Relaxed structures: Fm-3m RbBr(100) on R-3m RbTmO2(0001)

5 cells of RbBr(100) on 12 of RbTmO2(0001), with [001] along [1-210]; the film is strained by +3.2% and −0.7% in the plane and +0.1% along its normal. The learned potential PET-MAD placed the film on the substrate, for up to three pairs of terminations. DFT then relaxed up to 6 Å on each side of the interface, with the rest of the substrate held and the rest of the film rigid, and the same atoms of each slab alone.

The interface (30 Br, 72 O, 66 Rb and 36 Tm atoms), relaxed in r2SCAN+rVV10:
204
Lattice="-6.8065 0 0 3.4033 -17.6839 0 0 0 53.76" pbc="T T F"
Rb -1.828 -14.812 6.9
Rb -3.53 -11.864 6.9
Rb 1.575 -8.917 6.9
Rb -0.126 -5.97 6.9
Rb -1.828 -3.022 6.9
Rb -3.53 -0.075 6.9
O -0.064 -15.753 8.749
O -1.765 -12.806 8.749
O -3.467 -9.858 8.749
O -5.169 -6.911 8.749
O -0.064 -3.964 8.749
O -1.765 -1.016 8.749
O -3.363 -15.692 8.854
O 1.742 -12.745 8.854
O 0.04 -9.797 8.854
O -1.662 -6.85 8.854
O -3.363 -3.903 8.854
O -5.065 -0.956 8.854
Tm 1.707 -16.696 9.86
Tm 0.005 -13.749 9.86
Tm -1.697 -10.801 9.86
Tm -3.398 -7.854 9.86
Tm -5.1 -4.907 9.86
Tm 0.005 -1.96 9.86
Tm -1.715 -16.707 10.008
Tm -3.417 -13.759 10.008
Tm 1.688 -10.812 10.008
Tm -0.013 -7.865 10.008
Tm -1.715 -4.917 10.008
Tm -3.417 -1.97 10.008
O 1.664 -14.756 11.099
O -0.038 -11.808 11.099
O -1.74 -8.861 11.099
O -3.441 -5.914 11.099
O -5.143 -2.966 11.099
O -0.038 -0.019 11.099
O 0.022 -17.667 11.152
O -1.68 -14.72 11.152
O -3.381 -11.773 11.152
O -5.083 -8.825 11.152
O 0.022 -5.878 11.152
O -1.68 -2.93 11.152
Rb -3.403 -15.719 13.204
Rb 0 -15.719 13.204
Rb -1.702 -12.772 13.204
Rb 1.702 -12.772 13.204
Rb -3.403 -9.824 13.204
Rb 0 -9.824 13.204
Rb -5.105 -6.877 13.204
Rb -1.702 -6.877 13.204
Rb -3.403 -3.93 13.204
Rb 0 -3.93 13.204
Rb -5.105 -0.982 13.204
Rb -1.702 -0.982 13.204
O -1.702 -16.701 15.311
O 1.702 -16.701 15.311
O -3.403 -13.754 15.311
O 0 -13.754 15.311
O -1.702 -10.807 15.311
O 1.702 -10.807 15.311
O -3.403 -7.859 15.311
O 0 -7.859 15.311
O -5.105 -4.912 15.311
O -1.702 -4.912 15.311
O -3.403 -1.965 15.311
O 0 -1.965 15.311
Tm -1.702 -14.737 16.434
Tm 1.702 -14.737 16.434
Tm -3.403 -11.789 16.434
Tm 0 -11.789 16.434
Tm -1.702 -8.842 16.434
Tm 1.702 -8.842 16.434
Tm -3.403 -5.895 16.434
Tm 0 -5.895 16.434
Tm -5.105 -2.947 16.434
Tm -1.702 -2.947 16.434
Tm -3.403 0 16.434
Tm 0 0 16.434
O -3.403 -15.719 17.557
O 0 -15.719 17.557
O -1.702 -12.772 17.557
O 1.702 -12.772 17.557
O -3.403 -9.824 17.557
O 0 -9.824 17.557
O -5.105 -6.877 17.557
O -1.702 -6.877 17.557
O -3.403 -3.93 17.557
O 0 -3.93 17.557
O -5.105 -0.982 17.557
O -1.702 -0.982 17.557
Rb -1.702 -16.701 19.664
Rb 1.702 -16.701 19.664
Rb -3.403 -13.754 19.664
Rb 0 -13.754 19.664
Rb -1.702 -10.807 19.664
Rb 1.702 -10.807 19.664
Rb -3.403 -7.859 19.664
Rb 0 -7.859 19.664
Rb -5.105 -4.912 19.664
Rb -1.702 -4.912 19.664
Rb -3.403 -1.965 19.664
Rb 0 -1.965 19.664
O -1.727 -14.752 21.747
O -3.432 -11.806 21.75
O -0.023 -5.91 21.749
O -1.725 -2.962 21.748
O -3.373 -17.668 21.793
O 1.727 -14.717 21.797
O 0.03 -11.771 21.803
O 1.674 -8.858 21.752
O -1.666 -8.823 21.805
O -3.367 -5.876 21.801
O -5.069 -2.93 21.795
O -3.429 -0.015 21.75
Tm 0.009 -15.711 22.835
Tm -1.692 -12.765 22.832
Tm -3.392 -9.819 22.834
Tm -5.09 -6.873 22.827
Tm 0.014 -3.923 22.823
Tm -1.691 -0.975 22.832
Tm -3.423 -15.73 22.953
Tm 1.681 -12.78 22.967
Tm -0.015 -9.833 22.975
Tm -1.713 -6.886 22.972
Tm -3.413 -3.937 22.966
Tm -5.118 -0.993 22.961
O 1.66 -16.728 23.953
O -0.053 -13.784 23.964
O -1.75 -10.836 23.955
O -3.447 -7.884 23.952
O -5.145 -4.935 23.951
O -0.04 -1.991 23.952
O -1.65 -16.669 24.053
O -3.348 -13.723 24.052
O 1.764 -10.774 24.061
O 0.067 -7.819 24.066
O -1.632 -4.874 24.06
O -3.343 -1.932 24.056
Rb 0.094 -17.625 25.845
Rb -1.655 -14.704 25.835
Rb -3.3 -11.75 25.839
Rb 0.153 -5.796 25.836
Rb -1.562 -2.878 25.845
Rb -4.981 -8.76 25.853
Br -0.336 -17.524 29.549
Rb 3.071 -17.52 29.487
Br -3.61 -13.967 29.53
Rb -3.936 -3.448 29.5
Br -0.527 -3.443 29.506
Rb -0.208 -13.948 29.58
Br -0.384 -10.469 29.641
Br -4.013 -6.977 29.566
Rb -0.608 -6.997 29.614
Rb -3.789 -10.464 29.675
Rb -0.377 -17.554 32.972
Br 3.027 -17.551 32.95
Rb -3.735 -14.021 32.979
Br -0.332 -14.017 32.991
Br -3.805 -10.48 33.033
Rb -0.402 -10.478 33.021
Rb -3.891 -6.937 32.991
Br -0.488 -6.935 33.006
Br -3.858 -3.407 32.955
Rb -0.455 -3.398 32.961
Br -0.41 -17.555 36.409
Rb 2.994 -17.555 36.409
Br -3.813 -14.018 36.409
Rb -0.41 -14.018 36.409
Rb -3.813 -10.481 36.409
Br -0.41 -10.481 36.409
Br -3.813 -6.944 36.409
Rb -0.41 -6.944 36.409
Rb -3.813 -3.407 36.409
Br -0.41 -3.407 36.409
Rb -0.41 -17.555 39.839
Br 2.994 -17.555 39.839
Rb -3.813 -14.018 39.839
Br -0.41 -14.018 39.839
Br -3.813 -10.481 39.839
Rb -0.41 -10.481 39.839
Rb -3.813 -6.944 39.839
Br -0.41 -6.944 39.839
Br -3.813 -3.407 39.839
Rb -0.41 -3.407 39.839
Br -0.414 -17.556 43.272
Rb 3.005 -17.546 43.279
Br -3.817 -14.02 43.272
Rb -0.398 -14.009 43.279
Rb -3.802 -10.473 43.279
Br -0.414 -10.483 43.272
Br -3.817 -6.946 43.272
Rb -0.398 -6.936 43.279
Rb -3.802 -3.399 43.279
Br -0.414 -3.409 43.272
Rb -0.409 -17.555 46.691
Br 2.994 -17.557 46.693
Rb -3.813 -14.018 46.691
Br -0.41 -14.02 46.693
Br -3.813 -10.483 46.693
Rb -0.409 -10.481 46.691
Rb -3.812 -6.945 46.691
Br -0.41 -6.946 46.693
Br -3.813 -3.41 46.693
Rb -0.409 -3.408 46.691

The strained slab of Fm-3m RbBr(100) alone (30 Br and 30 Rb atoms), relaxed in r2SCAN+rVV10:
60
Lattice="-6.8065 0 0 3.4033 -17.6839 0 0 0 30.24" pbc="T T F"
Br -3.806 -14.018 6.546
Br -0.403 -17.552 6.553
Rb 3.003 -17.56 6.56
Rb -0.393 -14.011 6.566
Rb -3.81 -10.486 6.568
Br -0.407 -10.477 6.556
Br -3.812 -6.943 6.555
Rb -0.417 -6.949 6.562
Rb -3.812 -3.409 6.566
Br -0.407 -3.405 6.555
Rb -0.397 -17.56 9.965
Br 3.005 -17.557 9.98
Rb -3.797 -14.027 9.96
Br -0.396 -14.014 9.98
Br -3.803 -10.483 9.977
Rb -0.398 -10.48 9.971
Rb -3.811 -6.949 9.965
Br -0.408 -6.946 9.979
Br -3.808 -3.411 9.984
Rb -0.404 -3.412 9.966
Br -0.399 -17.568 13.41
Rb 3.004 -17.568 13.41
Br -3.802 -14.031 13.41
Rb -0.399 -14.031 13.41
Rb -3.802 -10.495 13.41
Br -0.399 -10.495 13.41
Br -3.802 -6.958 13.41
Rb -0.399 -6.958 13.41
Rb -3.802 -3.421 13.41
Br -0.399 -3.421 13.41
Rb -0.399 -17.568 16.84
Br 3.004 -17.568 16.84
Rb -3.802 -14.031 16.84
Br -0.399 -14.031 16.84
Br -3.802 -10.495 16.84
Rb -0.399 -10.495 16.84
Rb -3.802 -6.958 16.84
Br -0.399 -6.958 16.84
Br -3.802 -3.421 16.84
Rb -0.399 -3.421 16.84
Br -0.403 -17.57 20.273
Rb 3.016 -17.56 20.28
Br -3.806 -14.033 20.273
Rb -0.388 -14.023 20.28
Rb -3.791 -10.486 20.28
Br -0.403 -10.497 20.273
Br -3.806 -6.96 20.273
Rb -0.388 -6.949 20.28
Rb -3.791 -3.413 20.28
Br -0.403 -3.423 20.273
Rb -0.399 -17.569 23.692
Br 3.004 -17.57 23.694
Rb -3.802 -14.032 23.692
Br -0.399 -14.034 23.694
Br -3.802 -10.497 23.694
Rb -0.398 -10.495 23.692
Rb -3.802 -6.958 23.692
Br -0.399 -6.96 23.694
Br -3.802 -3.423 23.694
Rb -0.399 -3.421 23.692
